Relaxed surfaces of Nb12RhGe3 (Fm-3)

Miller indices refer to the conventional cell with roughly a = 10.3 Å. A slab's termination, or an adsorbate's site, needn't be the most stable one. Unless it was free, the lattice is the bulk crystal's, which may come from another functional.

A (111) slab (12 Ge, 48 Nb and 4 Rh atoms), relaxed in r2SCAN:
64
Lattice="7.2743 0 0 0 12.5995 0 0 0 26.659" pbc="T T F"
Ge 7.267 4.167 7.623
Nb 6.24 1.475 8.244
Nb 1.666 0.263 8.318
Nb 2.88 4.701 8.254
Nb 5.375 6.468 8.252
Nb 2.595 7.631 8.304
Nb 6.656 11.019 8.345
Ge 3.638 2.115 8.987
Ge 7.268 8.379 8.96
Nb 4.476 8.879 9.544
Nb 0.846 2.56 9.603
Nb 5.391 4.286 9.559
Nb 0.97 5.747 9.579
Nb 1.845 10.573 9.557
Nb 4.647 12.06 9.57
Rh 3.631 6.317 10.455
Rh 7.267 12.585 10.47
Nb 2.781 0.496 11.105
Nb 5.464 2.139 11.097
Nb 2.696 3.668 11.121
Nb 6.379 6.806 11.105
Nb 1.802 8.456 11.111
Nb 6.321 9.94 11.099
Ge 7.27 4.202 11.865
Ge 3.64 10.5 11.853
Nb 0.936 1.61 12.594
Nb 4.563 4.685 12.591
Nb 1.775 6.302 12.584
Nb 4.555 7.913 12.571
Nb 0.939 10.99 12.573
Nb 5.414 12.595 12.585
Ge 3.648 2.098 13.326
Ge 7.264 8.401 13.333
Nb 6.357 2.586 14.088
Nb 1.862 4.198 14.075
Nb 6.349 5.815 14.068
Nb 2.701 8.889 14.065
Nb 5.497 10.504 14.074
Nb 2.698 12.11 14.086
Ge 7.271 0 14.806
Ge 3.641 6.298 14.794
Nb 1.835 2.044 15.548
Nb 0.941 6.832 15.538
Nb 4.591 0.56 15.56
Nb 4.533 3.694 15.553
Nb 5.448 8.361 15.562
Nb 0.856 10.004 15.554
Rh 0.006 4.182 16.204
Rh 3.644 10.514 16.189
Nb 6.435 1.621 17.115
Nb 2.667 4.752 17.08
Nb 5.521 6.213 17.1
Nb 2.791 7.939 17.056
Nb 6.264 11.039 17.089
Nb 1.793 12.526 17.102
Ge 3.643 2.121 17.699
Ge 7.274 8.385 17.672
Nb 1.971 10.236 18.341
Nb 4.256 12.08 18.314
Nb 1.043 2.869 18.355
Nb 5.537 4.032 18.407
Nb 0.757 5.799 18.405
Nb 4.671 9.025 18.414
Ge 3.645 6.332 19.036

A (111) slab (6 Ge, 24 Nb and 2 Rh atoms), relaxed in r2SCAN with the first 12 atoms held:
32
Lattice="7.2743 0 0 -3.6372 6.2998 0 0 0 25.9389" pbc="T T F"
Nb 2.755 0.539 11.121
Nb 5.43 2.117 11.121
Nb 2.726 3.644 11.121
Ge 0 4.2 11.845
Nb 5.43 0.013 12.609
Nb 0.933 1.591 12.609
Nb 4.548 4.696 12.609
Ge 3.637 2.1 13.329
Nb -0.933 2.609 14.05
Nb 1.844 4.187 14.05
Nb -0.911 5.803 14.05
Ge 0 0 14.814
Ge 0 4.2 7.645
Nb 1.765 0.16 8.279
Nb 6.253 1.449 8.279
Nb 2.893 4.691 8.279
Ge 3.637 2.1 8.977
Nb 0.874 2.556 9.577
Nb -1.861 4.265 9.577
Nb 0.987 5.779 9.577
Rh 0 0 10.449
Nb 4.581 0.559 15.569
Nb 1.831 2.053 15.569
Nb 4.5 3.688 15.569
Rh 0 4.2 16.167
Nb -0.82 1.636 17.081
Nb 2.63 4.771 17.081
Nb -1.81 6.192 17.081
Ge 3.637 2.1 17.722
Nb 1.055 2.876 18.358
Nb -1.674 3.949 18.358
Nb 0.619 5.775 18.358

A (100) slab (6 Ge, 24 Nb and 2 Rh atoms), relaxed in r2SCAN with the first 16 atoms held:
32
Lattice="7.2743 0 0 0 7.2743 0 0 0 23.8203" pbc="T T F"
Rh 0 0 9.998
Nb 2.755 0.933 9.998
Nb 0.933 2.755 9.998
Ge 3.637 3.637 9.998
Nb 6.341 4.519 9.998
Nb 4.519 6.341 9.998
Nb 5.43 1.844 11.287
Nb 1.844 5.43 11.287
Nb 2.726 2.726 12.534
Nb 4.548 4.548 12.534
Ge 3.637 0 12.57
Nb 0.911 0.911 12.606
Ge 0 3.637 12.57
Nb 6.363 6.363 12.606
Nb 5.481 1.793 13.853
Nb 1.793 5.481 13.853
Ge 3.637 0 7.474
Ge 0 3.637 7.474
Nb 0.849 0.849 7.607
Nb 2.734 2.734 7.554
Nb 4.541 4.541 7.554
Nb 6.426 6.426 7.607
Nb 5.388 1.887 8.48
Nb 1.887 5.388 8.48
Nb 2.741 0.857 15.056
Nb 0.857 2.741 15.056
Nb 6.418 4.534 15.056
Nb 4.534 6.418 15.056
Rh 3.637 3.637 15.19
Ge 0 0 15.265
Nb 5.251 2.024 16.301
Nb 2.024 5.251 16.301

A (211) slab (15 Ge, 60 Nb and 5 Rh atoms), relaxed in r2SCAN:
80
Lattice="7.2743 0 0 0 17.8184 0 0 0 24.2908" pbc="T T F"
Nb 1.109 5.083 7.68
Nb 6.188 9.522 7.685
Nb 1.033 14.023 7.686
Nb 6.269 0.628 7.783
Nb 1.898 17.23 7.948
Ge 3.623 1.566 8.039
Nb 5.57 3.92 7.995
Nb 1.73 8.397 7.977
Ge 3.584 10.458 8.029
Nb 5.506 12.827 8.009
Ge 3.629 14.909 7.986
Rh 3.664 6.002 8.126
Nb 0.817 2.208 8.473
Nb 6.546 6.644 8.539
Nb 6.419 15.479 8.548
Nb 0.782 11.084 8.559
Nb 4.563 8.132 9.47
Nb 2.692 12.652 9.485
Nb 4.524 17.044 9.455
Nb 2.673 3.688 9.56
Nb 5.45 2.314 10.004
Nb 1.762 6.727 10.003
Nb 5.481 11.149 9.974
Nb 1.806 15.616 9.982
Rh 0.029 0.001 10.061
Ge 0.008 4.461 10.137
Ge 7.258 8.903 10.114
Ge 0.006 13.36 10.133
Nb 4.556 14.078 10.535
Nb 2.761 0.738 10.604
Nb 4.581 5.165 10.597
Nb 2.695 9.616 10.555
Nb 0.924 2.232 11.584
Nb 6.339 6.707 11.6
Nb 0.906 11.126 11.587
Nb 6.352 15.593 11.636
Nb 5.426 0.743 12.109
Ge 3.637 2.97 12.145
Nb 5.403 9.647 12.118
Rh 3.637 11.879 12.145
Ge 3.656 16.322 12.141
Nb 1.849 5.197 12.182
Ge 3.618 7.436 12.15
Nb 1.871 14.111 12.173
Nb 6.35 3.707 12.707
Nb 0.923 8.165 12.655
Nb 6.369 12.632 12.704
Nb 0.936 17.051 12.69
Nb 2.693 0.774 13.694
Nb 4.513 5.201 13.686
Nb 4.579 14.142 13.736
Nb 2.719 9.68 13.756
Ge 7.266 1.478 14.154
Rh 7.246 5.938 14.229
Ge 7.268 10.398 14.158
Ge 0.017 14.855 14.177
Nb 1.824 3.625 14.287
Nb 5.468 8.142 14.309
Nb 1.794 12.609 14.317
Nb 5.512 17.031 14.288
Nb 4.602 2.251 14.731
Nb 2.75 6.714 14.835
Nb 4.582 11.106 14.805
Nb 2.711 15.626 14.821
Nb 0.855 8.279 15.743
Nb 6.492 12.674 15.732
Nb 6.457 3.731 15.818
Nb 0.728 17.114 15.752
Rh 3.611 17.756 16.165
Nb 1.704 2.02 16.296
Ge 3.651 4.374 16.252
Nb 5.376 6.528 16.342
Ge 3.645 8.849 16.304
Nb 1.768 10.931 16.282
Ge 3.69 13.299 16.262
Nb 5.544 15.361 16.314
Nb 1.006 5.311 16.507
Nb 6.165 0.856 16.611
Nb 6.241 9.734 16.605
Nb 1.087 14.235 16.606

A (311) slab (12 Ge, 48 Nb and 4 Rh atoms), relaxed in r2SCAN with the first 21 atoms held:
64
Lattice="7.2743 0 0 -3.6372 12.0631 0 0 0 27.2307" pbc="T T F"
Ge 3.637 3.29 11.688
Nb 5.43 1.119 12.089
Nb -0.933 4.088 12.064
Nb 2.726 10.127 12.108
Ge 0 10.966 12.464
Nb 4.519 5.736 12.842
Nb -1.844 8.797 12.86
Nb -2.726 11.775 12.885
Rh 0 6.58 13.239
Nb 2.726 1.384 13.594
Nb 1.844 4.362 13.619
Nb 2.755 7.424 13.637
Ge 0 2.193 14.015
Nb 4.548 3.033 14.371
Nb 0.933 9.072 14.414
Nb 1.844 12.041 14.389
Ge 3.637 9.87 14.79
Nb -0.911 4.644 15.21
Nb -1.844 7.698 15.191
Nb -0.933 10.668 15.166
Ge 3.637 5.483 15.566
Nb 6.228 0.231 7.808
Ge 3.55 1.178 7.971
Nb -1.79 11.133 8.18
Nb 0.785 1.775 8.307
Nb 4.674 7.887 8.476
Ge 0.013 8.862 8.641
Nb 1.915 6.79 8.976
Nb 2.626 3.53 9.121
Nb 2.798 9.522 9.062
Ge -0.04 4.377 9.371
Nb 5.378 2.333 9.603
Nb 0.918 11.226 9.741
Nb 4.496 5.217 9.839
Rh 3.637 12.05 10.212
Nb -0.916 6.868 10.484
Nb -1.851 9.872 10.458
Nb 2.742 0.844 10.596
Ge 3.626 7.664 10.99
Nb 1.838 5.467 11.202
Nb 0.893 2.468 11.299
Nb 0.918 8.47 11.28
Nb 0.902 0.268 15.917
Nb 1.822 3.258 16.045
Nb 0.9 6.276 15.953
Rh 3.631 1.103 16.288
Nb 2.678 7.97 16.713
Nb 6.438 1.959 16.809
Nb 1.845 10.889 16.783
Ge 0.013 8.762 17.042
Nb 4.566 3.673 17.498
Nb -1.751 6.552 17.48
Nb -2.66 9.608 17.464
Ge 0.008 4.361 17.945
Nb 2.666 5.231 18.165
Nb 1.861 2.03 18.326
Nb -0.78 11.266 18.257
Ge -3.586 11.971 18.57
Nb 4.679 0.883 18.671
Nb 0.694 6.876 18.994
Nb 1.744 9.597 19.05
Rh 3.643 7.471 19.294
Nb -1.094 8.559 19.553
Nb 5.236 5.438 19.699

A (110) slab (9 Ge, 36 Nb and 3 Rh atoms), relaxed in r2SCAN with the first 16 atoms held:
48
Lattice="7.2743 0 0 0 10.2875 0 0 0 24.8097" pbc="T T F"
Nb 2.704 5.144 11.027
Nb 2.755 0 11.078
Nb 0.911 2.608 11.057
Nb 0.911 7.68 11.057
Nb 5.481 3.855 11.938
Nb 5.481 6.432 11.938
Nb 5.43 1.289 11.989
Nb 5.43 8.999 11.989
Nb 0.882 5.144 12.85
Nb 0.933 0 12.901
Nb 2.726 2.536 12.871
Nb 2.726 7.752 12.871
Ge 3.637 0 13.782
Ge 0 2.572 13.782
Rh 3.637 5.144 13.782
Ge 0 7.716 13.782
Nb 6.582 5.144 7.543
Nb 4.279 2.527 7.571
Nb 4.279 7.76 7.571
Nb 6.679 0 7.771
Nb 1.912 1.281 8.432
Nb 1.912 9.006 8.432
Nb 1.803 3.849 8.507
Nb 1.803 6.438 8.507
Nb 4.549 0 9.126
Nb 6.293 2.669 9.064
Nb 4.585 5.144 9.129
Nb 6.293 7.618 9.064
Rh 7.239 0 10.194
Ge 3.65 2.579 10.208
Ge 7.242 5.144 10.18
Ge 3.65 7.709 10.208
Nb 4.621 2.53 14.639
Nb 4.621 7.758 14.639
Nb 6.266 0 14.694
Nb 6.248 5.144 14.654
Nb 1.863 1.303 15.539
Nb 1.863 8.985 15.539
Nb 1.773 3.881 15.659
Nb 1.773 6.406 15.659
Nb 4.35 0 16.535
Nb 6.437 2.605 16.533
Nb 6.437 7.682 16.533
Nb 4.429 5.144 16.591
Rh 7.18 0 17.079
Ge 3.721 2.583 17.185
Ge 7.09 5.144 17.205
Ge 3.721 7.704 17.185

A (210) slab (15 Ge, 60 Nb and 5 Rh atoms), relaxed in r2SCAN with the first 30 atoms held:
80
Lattice="10.2875 0 0 5.1437 11.5018 0 0 0 26.3463" pbc="T T F"
Rh 5.144 9.201 11.447
Ge 10.287 9.201 11.447
Nb 10.287 2.282 11.991
Nb 5.144 2.314 12.055
Ge 2.572 1.15 12.597
Ge 7.716 1.15 12.597
Nb 2.608 4.024 12.594
Nb 7.68 4.024 12.594
Nb 3.855 6.869 12.613
Nb 6.432 6.869 12.613
Nb 8.999 6.933 12.581
Nb 11.576 6.933 12.581
Nb 7.752 9.778 12.599
Nb 12.823 9.778 12.599
Nb 10.287 11.488 13.138
Nb 10.287 0.019 13.203
Ge 5.144 4.601 13.747
Rh 10.287 4.601 13.747
Nb 10.287 9.183 14.291
Nb 5.144 9.215 14.356
Nb 1.289 2.268 14.913
Nb 3.855 2.333 14.881
Nb 6.432 2.333 14.881
Nb 8.999 2.268 14.913
Nb 2.608 5.177 14.9
Nb 7.68 5.177 14.9
Ge 7.716 8.051 14.897
Ge 12.859 8.051 14.897
Nb 7.68 10.925 14.895
Nb 12.895 10.925 14.895
Nb 5.144 0.142 7.684
Ge 7.782 10.307 8.02
Ge 12.793 10.307 8.02
Nb 2.522 1.575 8.059
Nb 7.765 1.575 8.059
Nb 7.629 7.311 8.078
Nb 12.946 7.311 8.078
Nb 3.814 4.534 8.193
Nb 6.474 4.534 8.193
Nb 8.914 4.61 8.185
Nb 11.661 4.61 8.185
Nb 10.287 9.299 8.674
Nb 5.144 9.476 8.743
Rh 5.144 2.274 9.081
Ge 10.287 2.348 9.127
Nb 5.144 6.967 9.588
Nb 10.287 6.882 9.668
Nb 1.289 0.082 10.209
Nb 8.998 0.082 10.209
Nb 7.741 8.596 10.249
Nb 12.834 8.596 10.249
Nb 2.565 2.88 10.259
Nb 7.723 2.88 10.259
Nb 8.995 11.456 10.342
Nb 11.58 11.456 10.342
Ge 7.715 5.777 10.37
Ge 12.86 5.777 10.37
Nb 5.144 4.639 10.893
Nb 10.287 4.565 10.892
Nb 10.287 6.795 15.391
Nb 5.144 6.872 15.415
Rh 5.144 0.005 15.92
Ge 10.287 0.024 16.055
Nb 5.144 4.553 16.571
Nb 10.287 4.554 16.653
Nb 6.478 9.271 17.044
Nb 14.097 9.271 17.044
Nb 9.002 9.14 17.099
Nb 11.572 9.14 17.099
Nb 2.588 0.662 17.21
Nb 7.699 0.662 17.21
Ge 2.583 3.458 17.191
Ge 7.704 3.458 17.191
Nb 7.717 6.441 17.227
Nb 12.858 6.441 17.227
Nb 10.287 2.256 17.597
Nb 5.144 2.136 17.724
Rh 5.144 7.009 18.007
Ge 10.287 6.931 18.092
Nb 10.287 11.402 18.469

A (331) slab (15 Ge, 60 Nb and 5 Rh atoms), relaxed in r2SCAN with the first 32 atoms held:
80
Lattice="7.2743 0 0 3.6372 15.8541 0 0 0 27.4923" pbc="T T F"
Ge 3.637 0.834 11.52
Nb 4.548 3.512 11.825
Nb 1.793 7.518 11.839
Nb 4.519 11.468 11.792
Ge 3.637 14.185 12.11
Nb 6.341 1.037 12.379
Nb 1.793 5.01 12.431
Nb 6.363 8.935 12.412
Rh 7.274 11.682 12.7
Nb 1.844 2.5 12.97
Nb 4.57 6.473 13.022
Nb 8.186 14.429 12.989
Ge 3.637 9.179 13.29
Nb 6.363 3.998 13.575
Nb 2.755 11.896 13.608
Nb 5.481 15.846 13.561
Ge 7.274 6.675 13.88
Nb 4.519 1.455 14.152
Nb 8.186 9.353 14.185
Nb 5.43 13.359 14.2
Ge 3.637 4.172 14.47
Nb 2.704 6.878 14.739
Nb 5.43 10.851 14.791
Nb 10 14.775 14.772
Rh 7.274 1.669 15.06
Nb 8.186 4.416 15.349
Nb 5.481 8.341 15.33
Nb 8.207 12.314 15.382
Ge 7.274 15.02 15.65
Nb 5.481 5.832 15.921
Nb 2.726 9.839 15.935
Nb 2.755 1.883 15.968
Ge 3.611 2.466 7.61
Nb 2.95 5.072 7.803
Rh 0.18 0.052 8.308
Nb 0.862 2.646 8.33
Nb 5.33 6.765 8.578
Nb 2.893 0.167 8.843
Ge 7.159 13.379 8.793
Nb 5.426 4.237 8.914
Nb 2.564 7.792 8.965
Ge 3.717 10.846 9.292
Nb 8.235 5.535 9.356
Nb 4.439 13.495 9.432
Nb 5.428 1.703 9.526
Ge 7.26 8.345 9.833
Nb 6.43 11.046 9.967
Nb 2.66 3.083 10.093
Nb 9.04 15.011 10.097
Rh 3.621 5.785 10.455
Nb 4.5 8.565 10.543
Nb 9.097 12.498 10.589
Nb 1.002 0.637 10.673
Ge 7.265 3.318 10.964
Nb 6.414 6.041 11.213
Nb 9.056 10.033 11.164
Nb 6.282 14 11.277
Ge 3.661 12.519 16.204
Nb 8.159 7.32 16.532
Nb 5.508 3.31 16.578
Ge 7.273 10.027 16.747
Nb 4.619 15.216 16.662
Nb 5.446 0.829 17.054
Nb 2.791 4.839 17.186
Nb 6.301 12.683 17.223
Rh 3.661 7.558 17.279
Nb 9.083 14.124 17.549
Nb 0.886 2.4 17.676
Nb 4.61 10.348 17.84
Ge 7.274 5.052 17.914
Nb 9.137 11.574 18.173
Nb 6.585 15.799 18.178
Nb 6.285 7.859 18.332
Ge 3.636 2.582 18.472
Nb 4.283 13.336 18.705
Nb 9.017 9.041 18.767
Nb 4.703 5.415 18.867
Nb 1.965 6.466 19.211
Nb 6.651 10.688 19.297
Nb 4.258 8.114 19.766

A (312) slab (24 Ge, 96 Nb and 8 Rh atoms), relaxed in r2SCAN:
128
Lattice="12.5995 0 0 4.1998 15.7144 0 0 0 26.5244" pbc="T T F"
Nb 15.554 15.418 7.595
Nb 1.626 0.174 7.79
Nb 4.93 13.576 8.242
Nb 8.188 13.262 8.334
Nb 12.334 2.313 8.536
Ge 4.26 0.534 8.582
Ge 2.162 4.379 8.554
Nb 8.194 10.38 8.636
Rh 10.57 12.249 8.646
Nb 12.291 14.213 8.608
Nb 4.7 3.251 8.746
Nb 3.989 6.378 8.674
Ge 12.64 8.467 8.674
Nb 13.24 11.091 8.82
Nb 3.706 11.254 8.997
Nb 7.813 3.474 9.115
Nb 10.001 0.966 9.336
Nb 6.853 1.235 9.49
Nb 5.789 8.877 9.538
Nb 2.624 9.036 9.615
Nb 14.62 13.695 9.708
Nb 2.049 1.98 9.785
Nb 6.182 5.979 9.839
Ge 8.436 7.869 9.802
Nb 10.442 9.808 9.838
Ge 10.49 3.907 9.865
Ge 6.33 11.781 9.927
Rh 4.223 15.664 10.006
Nb 11.198 6.665 10.126
Nb 14.199 6.7 10.107
Nb 6.924 14.535 10.169
Nb 10.039 14.675 10.27
Nb 3.735 4.452 10.818
Nb 13.102 4.482 10.775
Nb 12.156 12.343 10.875
Nb 8.909 12.36 10.965
Nb 8.384 5.393 11.085
Nb 4.169 1.407 11.246
Rh 6.27 3.36 11.202
Nb 12.549 9.355 11.243
Nb 4.194 13.146 11.175
Ge 12.634 15.114 11.238
Ge 4.178 7.289 11.271
Ge 14.695 11.228 11.256
Nb 8.963 2.188 11.478
Nb 12.05 2.25 11.532
Nb 4.708 10.092 11.531
Nb 7.902 10.082 11.565
Nb 6.81 7.872 12.18
Nb 9.986 7.868 12.16
Nb 5.838 15.707 12.246
Nb 15.207 15.707 12.227
Nb 6.319 0.832 12.545
Nb 10.444 4.75 12.54
Rh 12.575 6.75 12.534
Nb 14.698 8.696 12.546
Ge 2.062 2.816 12.575
Ge 10.495 10.664 12.623
Nb 6.347 12.643 12.621
Ge 8.435 14.597 12.623
Nb 2.566 5.603 12.907
Nb 5.776 5.612 12.921
Nb 14.23 13.445 12.895
Nb 11.02 13.457 12.967
Nb 4.669 3.392 13.63
Nb 7.879 3.38 13.557
Nb 3.733 11.234 13.618
Nb 13.124 11.225 13.603
Ge 10.464 2.24 13.901
Nb 12.552 4.194 13.903
Ge 8.404 6.173 13.901
Ge 4.238 14.021 13.95
Nb 8.381 0.29 13.979
Nb 4.201 8.141 13.979
Rh 6.324 10.087 13.99
Nb 8.455 12.087 13.984
Nb 0.462 1.13 14.278
Nb 3.693 1.13 14.297
Nb 12.089 8.965 14.344
Nb 8.914 8.969 14.364
Nb 14.191 6.745 14.994
Nb 10.998 6.754 14.959
Nb 6.849 14.587 14.993
Nb 9.936 14.649 15.046
Ge 6.265 1.723 15.286
Nb 2.106 3.691 15.349
Ge 4.205 5.608 15.268
Nb 6.351 7.482 15.281
Ge 14.721 9.548 15.253
Rh 12.629 13.477 15.322
Nb 14.731 15.43 15.278
Nb 10.515 11.443 15.439
Nb 6.744 4.494 15.65
Nb 9.99 4.477 15.56
Nb 5.798 12.355 15.75
Nb 15.164 12.385 15.707
Nb 8.86 2.162 16.254
Nb 11.975 2.301 16.356
Nb 4.7 10.137 16.418
Nb 7.701 10.172 16.399
Rh 2.077 1.172 16.519
Ge 12.569 5.056 16.597
Nb 8.457 7.029 16.687
Ge 10.463 8.968 16.723
Nb 12.717 10.858 16.686
Ge 8.409 12.93 16.66
Nb 4.251 14.856 16.74
Nb 4.279 3.142 16.817
Nb 3.676 7.801 16.909
Nb 13.11 7.959 16.986
Nb 12.047 15.602 17.034
Nb 4.698 0.156 17.188
Nb 11.086 13.363 17.409
Nb 2.594 5.582 17.528
Nb 5.659 5.745 17.704
Nb 14.2 13.585 17.779
Ge 10.44 0.588 17.943
Nb 6.608 2.624 17.916
Rh 8.33 4.588 17.878
Nb 10.706 6.457 17.889
Ge 6.26 8.37 17.85
Nb 14.911 10.459 17.851
Ge 4.137 12.458 17.97
Nb 6.565 14.524 17.988
Nb 10.711 3.574 18.191
Nb 1.369 3.261 18.282
Nb 0.474 0.949 18.734
Nb 3.345 1.419 18.929

A (321) slab (24 Ge, 96 Nb and 8 Rh atoms), relaxed in r2SCAN with the first 44 atoms held:
128
Lattice="12.5995 0 0 -4.1998 15.7144 0 0 0 25.8163" pbc="T T F"
Nb 0.539 3.896 11.542
Nb 4.709 11.816 11.522
Nb 7.903 11.796 11.514
Nb 3.644 3.923 11.553
Nb -0.013 12.612 11.847
Nb 0.013 0.857 11.908
Ge 10.5 2.806 11.878
Nb 8.417 4.787 11.905
Rh 0 6.735 11.878
Nb 4.183 8.683 11.85
Ge 2.1 10.663 11.878
Ge 4.2 14.592 11.878
Nb 4.696 1.673 12.242
Nb 7.891 1.653 12.233
Nb 8.955 9.546 12.203
Nb -0.539 9.574 12.214
Nb 6.838 7.263 12.916
Nb 9.944 7.29 12.927
Nb -1.591 15.183 12.897
Nb 1.603 15.163 12.889
Nb 10.487 0.265 13.222
Nb -2.117 12.05 13.225
Ge 2.1 2.245 13.253
Nb 6.312 4.224 13.283
Ge 4.2 6.174 13.253
Nb 2.117 8.154 13.28
Rh 6.3 10.102 13.253
Ge 8.4 14.031 13.253
Nb 1.591 5.021 13.608
Nb 10.996 5.041 13.616
Nb 2.655 12.914 13.578
Nb 5.761 12.941 13.589
Nb -0.497 2.816 14.264
Nb 8.909 2.836 14.272
Nb 0.539 10.631 14.291
Nb 3.644 10.658 14.302
Ge 6.3 1.684 14.627
Nb 4.187 3.633 14.597
Ge 8.4 5.612 14.627
Ge -2.1 9.541 14.627
Rh 0 13.469 14.627
Nb 4.183 15.417 14.6
Nb 0.013 7.592 14.658
Nb 8.417 11.522 14.655
Nb 10.698 1.779 7.498
Ge 8.365 0.421 7.813
Nb 1.181 1.744 7.761
Ge 10.498 4.481 7.874
Ge -0.047 8.314 7.908
Nb 6.507 2.501 8.021
Nb 2.282 6.523 8.017
Nb -1.844 10.412 7.975
Nb 6.457 14.444 8.008
Rh 2.074 12.417 8.071
Nb 1.48 15.047 8.149
Nb 9.901 7.156 8.174
Nb -1.572 15.25 8.238
Nb 6.799 7.376 8.373
Nb 8.964 12.731 8.733
Nb 4.645 4.987 8.769
Nb 7.9 5.162 8.857
Nb -0.654 13.004 8.906
Nb 4.32 1.93 9.093
Nb 0.042 5.87 9.123
Ge 6.324 11.793 9.127
Rh 8.359 15.676 9.072
Ge 2.122 3.959 9.151
Ge 4.209 7.87 9.212
Nb 8.552 9.814 9.178
Nb 4.287 13.747 9.197
Nb -0.562 2.816 9.444
Nb 8.883 2.803 9.42
Nb 3.576 10.649 9.445
Nb 0.458 10.696 9.472
Nb 6.825 0.476 10.156
Nb 9.955 0.561 10.212
Nb -1.634 8.428 10.151
Nb 1.625 8.452 10.154
Nb 6.304 9.254 10.416
Nb 2.167 1.446 10.466
Rh 6.29 3.369 10.518
Nb 10.537 5.392 10.49
Ge 8.41 7.304 10.574
Ge -2.106 11.251 10.554
Nb 2.132 13.229 10.552
Ge 0.007 15.167 10.556
Nb 5.774 6.149 10.791
Nb 2.615 6.189 10.812
Nb -2.644 14.028 10.781
Nb 6.789 13.996 10.897
Nb 0.528 0.548 14.906
Nb 3.7 0.633 14.997
Nb 4.733 8.447 14.969
Nb 7.937 8.4 15.037
Nb 2.58 6.22 15.692
Nb 5.806 6.171 15.695
Nb -2.591 14.029 15.703
Nb 6.875 14.012 15.699
Nb 2.018 3.073 15.941
Ge -0.011 5.041 15.879
Rh 10.538 1.17 16.048
Ge 2.103 8.986 15.962
Nb 6.3 10.952 15.993
Ge 4.188 12.868 15.973
Nb 2.035 14.922 16.041
Nb 10.483 6.959 16.141
Nb 6.903 3.845 16.287
Nb -1.589 11.708 16.278
Nb 1.62 11.909 16.326
Nb 9.99 4.073 16.423
Nb 7.888 1.622 16.882
Nb -0.494 9.531 16.855
Nb 4.818 1.852 17.009
Nb 9.002 9.703 16.975
Nb -0.203 14.332 17.101
Nb -0.215 2.568 17.249
Rh 4.207 4.549 17.215
Nb 8.142 6.463 17.206
Nb 4.144 10.176 17.214
Ge 2.087 0.678 17.291
Ge 6.332 8.541 17.339
Ge 8.414 12.378 17.294
Nb 5.104 15.094 17.344
Nb 0.72 7.131 17.618
Nb 3.893 7.334 17.602
Nb 8.157 15.068 17.637
Nb 1.651 4.79 18.052
Nb -1.162 5.219 18.276

A (201) slab (15 Ge, 60 Nb and 5 Rh atoms), relaxed in r2SCAN with the first 32 atoms held:
80
Lattice="10.2875 0 0 -5.1437 11.5018 0 0 0 25.7079" pbc="T T F"
Nb 5.144 1.692 10.827
Ge 0 4.601 10.841
Rh 5.144 4.601 10.841
Nb 0 7.445 10.822
Nb -1.289 10.368 10.808
Nb 1.289 10.368 10.808
Nb 0 1.756 10.859
Nb 5.144 7.51 10.854
Nb -3.855 10.335 10.873
Nb 3.855 10.335 10.873
Nb -2.536 5.753 11.417
Nb 2.536 5.753 11.417
Ge 2.572 1.15 11.991
Ge 7.716 1.15 11.991
Nb -2.608 8.049 12.565
Nb 2.608 8.049 12.565
Nb 0 0.544 13.122
Nb -1.289 3.467 13.109
Nb 1.289 3.467 13.109
Nb 0 6.292 13.127
Rh 0 9.201 13.141
Ge 5.144 9.201 13.141
Nb 5.144 0.609 13.155
Nb 3.855 3.434 13.173
Nb 6.432 3.434 13.173
Nb 5.144 6.357 13.159
Nb -2.608 10.354 13.717
Nb 2.608 10.354 13.717
Ge -2.572 5.751 14.291
Ge 2.572 5.751 14.291
Nb 2.608 1.148 14.865
Nb 7.68 1.148 14.865
Ge 2.576 3.503 7.625
Ge 7.711 3.503 7.625
Nb -2.634 10.232 8.154
Nb 2.634 10.232 8.154
Nb 5.144 2.991 8.447
Ge 5.144 0.064 8.52
Nb 0 2.97 8.474
Rh 0 0.011 8.635
Nb 3.931 5.695 8.636
Nb 6.357 5.695 8.636
Nb 0 8.733 8.626
Nb 5.144 8.696 8.61
Nb -1.264 5.707 8.673
Nb 1.264 5.707 8.673
Nb 2.568 1.122 9.098
Nb 7.719 1.122 9.098
Ge -2.571 8.043 9.733
Ge 2.571 8.043 9.733
Nb 2.546 3.396 10.334
Nb 7.741 3.396 10.334
Rh 0 2.324 15.369
Ge 5.144 2.327 15.4
Nb 5.144 5.11 15.438
Nb 3.832 8.067 15.384
Nb 6.455 8.067 15.384
Nb 5.144 10.882 15.45
Nb 0 5.131 15.507
Nb -1.277 8.036 15.473
Nb 1.277 8.036 15.473
Nb 0 10.928 15.461
Nb 2.632 3.48 16.162
Nb 7.656 3.48 16.162
Ge -2.566 10.344 16.543
Ge 2.566 10.344 16.543
Nb -2.56 5.854 17.089
Nb 2.56 5.854 17.089
Nb 3.919 1.148 17.571
Nb 6.369 1.148 17.571
Nb 1.185 1.158 17.582
Nb 9.103 1.158 17.582
Nb 5.144 9.618 17.631
Nb 0 3.886 17.738
Nb 5.144 3.952 17.703
Rh 5.144 6.898 17.706
Nb 0 9.684 17.679
Ge 0 6.84 17.82
Nb -2.574 8.155 18.146
Nb 2.574 8.155 18.146
